Relaxed point defects in TiV2Si6 (C222)

Each is one defect in a periodic cell, named by the atoms that it adds and removes. Nearby atoms may have rearranged, and its site needn't be the most stable one. Unless it was free, the lattice is the bulk crystal's, which may come from another functional.

One Ti vacancy (Si48Ti7V16), relaxed in r2SCAN:
71
Lattice="0 7.9388 6.3862 0 7.9388 -6.3862 -9.2049 0 -6.3862" pbc="T T T"
Si -8.135 8.582 -10.692
Si -8.082 4.632 -8.531
V -5.759 5.953 -8.513
Si -8.02 7.292 -8.544
Si -5.795 8.603 -8.535
V -8.051 9.913 -8.506
Ti -6.907 3.958 -6.382
Si -4.595 5.242 -6.387
Si -6.905 6.669 -6.392
Si -2.258 6.692 -6.411
Ti -4.58 7.939 -6.386
Si -6.905 9.208 -6.38
Si -2.258 9.185 -6.362
Si -4.595 10.636 -6.385
Ti -6.907 11.92 -6.39
V -5.781 1.981 -4.28
V -8.051 5.964 -4.266
V -3.424 5.958 -4.28
Si -1.07 7.296 -4.305
V -5.759 9.925 -4.26
Si -8.097 3.292 -4.235
Si -3.48 3.298 -4.235
Si -5.725 4.641 -4.235
Si -1.108 4.647 -4.235
Si -5.795 7.275 -4.237
Si -8.02 8.586 -4.228
Si -3.414 8.597 -4.229
V -1.16 9.94 -4.232
Si -8.082 11.245 -4.242
Si -3.48 11.245 -4.235
Si -5.725 12.572 -4.235
V -8.045 13.876 -4.232
Si -5.791 15.22 -4.229
Si -5.725 3.298 -2.151
Si -1.108 3.292 -2.151
Si -8.097 4.647 -2.151
Si -3.48 4.641 -2.151
Si -5.791 8.597 -2.157
Si -1.185 8.586 -2.158
V -8.045 9.94 -2.154
Si -5.725 11.245 -2.151
Si -3.48 12.572 -2.151
V -1.16 13.876 -2.154
Si -3.414 15.22 -2.157
V -3.424 1.981 -2.106
V -5.781 5.958 -2.106
V -1.154 5.964 -2.12
Si -8.135 7.296 -2.081
Si -3.41 7.275 -2.149
V -3.446 9.925 -2.126
Si -1.123 11.245 -2.145
Si 0 2.652 0
Ti -2.298 3.958 -0.004
Si -4.61 5.242 0.001
Si 0 5.214 0
Si -6.947 6.692 0.025
Si -2.3 6.669 0.006
Ti -4.625 7.939 0
Ti 0 7.939 0
Si -6.947 9.185 -0.025
Si -2.3 9.208 -0.006
Si -4.61 10.636 -0.001
Si 0 10.663 0
Ti -2.298 11.92 0.004
Si 0 13.225 0
Si -1.123 4.632 2.145
V -3.446 5.953 2.126
Si -3.41 8.603 2.149
V -1.154 9.913 2.12
Si -1.185 7.292 2.158
Si -1.07 8.582 4.305

One V vacancy (Si48Ti8V15), relaxed in r2SCAN:
71
Lattice="0 7.9388 6.3862 0 7.9388 -6.3862 -9.2049 0 -6.3862" pbc="T T T"
Si -8.054 8.683 -10.568
Si -5.774 8.624 -8.556
Si -8.083 4.636 -8.535
V -5.757 5.971 -8.508
Si -8.04 7.254 -8.53
Ti -9.204 0.006 -6.383
Si -9.195 2.709 -6.377
Ti -6.905 3.963 -6.383
Si -9.2 5.23 -6.387
Si -4.598 5.231 -6.391
Si -6.905 6.678 -6.388
Si -2.306 6.677 -6.391
Ti -4.623 7.956 -6.403
Si -2.296 9.208 -6.391
Si -6.96 9.281 -6.429
Si -9.149 10.566 -6.429
Si -4.624 10.641 -6.397
Ti -6.899 11.936 -6.369
Si -9.204 13.169 -6.388
V -5.738 1.986 -4.281
V -8.048 5.951 -4.267
V -3.452 5.954 -4.271
V -5.757 9.919 -4.256
V -1.166 9.923 -4.281
V -8.06 13.896 -4.267
Si -8.055 3.225 -4.182
Si -3.474 3.307 -4.236
Si -5.727 4.625 -4.23
Si -1.122 4.624 -4.238
Si -5.782 7.284 -4.238
Si -1.177 7.283 -4.23
Si -8.013 8.602 -4.23
Si -3.429 8.601 -4.236
Si -8.095 11.245 -4.23
Si -3.486 11.241 -4.232
Si -5.718 12.567 -4.227
Si -5.787 15.22 -4.235
Si -5.728 3.297 -2.152
Si -3.495 4.626 -2.154
Si -3.408 7.283 -2.154
Si -1.176 8.611 -2.152
Si -1.13 11.223 -2.169
Si -3.471 12.568 -2.157
Si -3.433 15.218 -2.157
V -3.441 1.989 -2.116
Si -1.117 3.306 -2.146
Si -8.068 4.654 -2.143
V -1.158 5.945 -2.127
V -5.746 5.963 -2.127
Si -8.025 7.272 -2.149
Si -5.787 8.602 -2.146
V -8.054 9.924 -2.121
V -3.463 9.92 -2.116
Si -5.732 11.243 -2.147
V -1.147 13.876 -2.122
Ti -2.297 3.968 0.005
Si -4.607 5.245 0.001
Si -6.909 6.678 0
Si -2.297 6.663 0.001
Ti -4.607 7.941 0.005
Ti -0.004 7.911 0.017
Si -6.914 9.199 0.009
Si -2.279 9.206 -0.011
Si -4.607 10.639 -0.005
Ti -2.28 11.891 -0.016
V -3.452 5.954 2.12
V -1.147 9.928 2.13
Si -1.117 4.627 2.151
Si -1.186 7.28 2.159
Si -3.418 8.606 2.154
Si -1.172 8.605 4.239

One Si vacancy (Si47Ti8V16), relaxed in r2SCAN:
71
Lattice="0 7.9388 6.3862 0 7.9388 -6.3862 -9.2049 0 -6.3862" pbc="T T T"
Si -8.061 8.64 -10.627
Si -8.116 4.605 -8.509
V -5.748 5.957 -8.506
Si -8.019 7.275 -8.545
Si -5.781 8.601 -8.535
V -8.042 9.922 -8.483
Ti -6.92 3.94 -6.394
Si -4.602 5.232 -6.385
Si -6.9 6.665 -6.388
Si -2.292 6.684 -6.387
Ti -4.591 7.939 -6.39
Si -6.899 9.198 -6.38
Si -2.244 9.243 -6.378
Si -4.591 10.639 -6.385
Ti -6.901 11.903 -6.39
V -5.757 1.979 -4.259
V -3.46 5.95 -4.267
V -8.053 5.959 -4.269
V -5.768 9.933 -4.26
V -8.068 13.891 -4.26
Si -8.128 3.26 -4.237
Si -3.483 3.304 -4.233
Si -5.74 4.627 -4.239
Si -1.134 4.619 -4.215
Si -5.778 7.275 -4.234
Si -1.185 7.278 -4.233
Si -8.037 8.602 -4.242
Si -3.421 8.606 -4.24
V -1.182 9.93 -4.209
Si -8.089 11.252 -4.246
Si -3.491 11.257 -4.232
Si -5.736 12.581 -4.235
Si -5.796 15.218 -4.234
Si -5.722 3.304 -2.154
Si -8.071 4.619 -2.171
Si -8.019 7.278 -2.153
Si -3.427 7.275 -2.153
V -8.023 9.93 -2.177
Si -5.714 11.257 -2.154
Si -3.469 12.581 -2.151
Si -3.409 15.218 -2.152
V -3.448 1.979 -2.127
Si -1.077 3.26 -2.149
Si -3.465 4.627 -2.147
V -5.745 5.95 -2.119
V -1.152 5.959 -2.117
Si -5.784 8.606 -2.147
Si -1.168 8.602 -2.144
V -3.437 9.933 -2.127
Si -1.116 11.252 -2.14
V -1.137 13.891 -2.126
Ti 0 0.017 0
Ti -2.285 3.94 0.008
Si -4.603 5.232 -0.001
Si 0 5.24 0
Si -6.913 6.684 0.001
Si -2.305 6.665 0.002
Ti -4.614 7.939 0.004
Ti 0 7.924 0
Si -6.961 9.243 -0.008
Si -2.306 9.198 -0.006
Si -4.614 10.639 -0.001
Si 0 10.641 0
Ti -2.304 11.903 0.004
Si 0 13.165 0
Si -1.089 4.605 2.122
V -3.456 5.957 2.119
Si -3.424 8.601 2.148
V -1.163 9.922 2.097
Si -1.186 7.275 2.159
Si -1.144 8.64 4.24
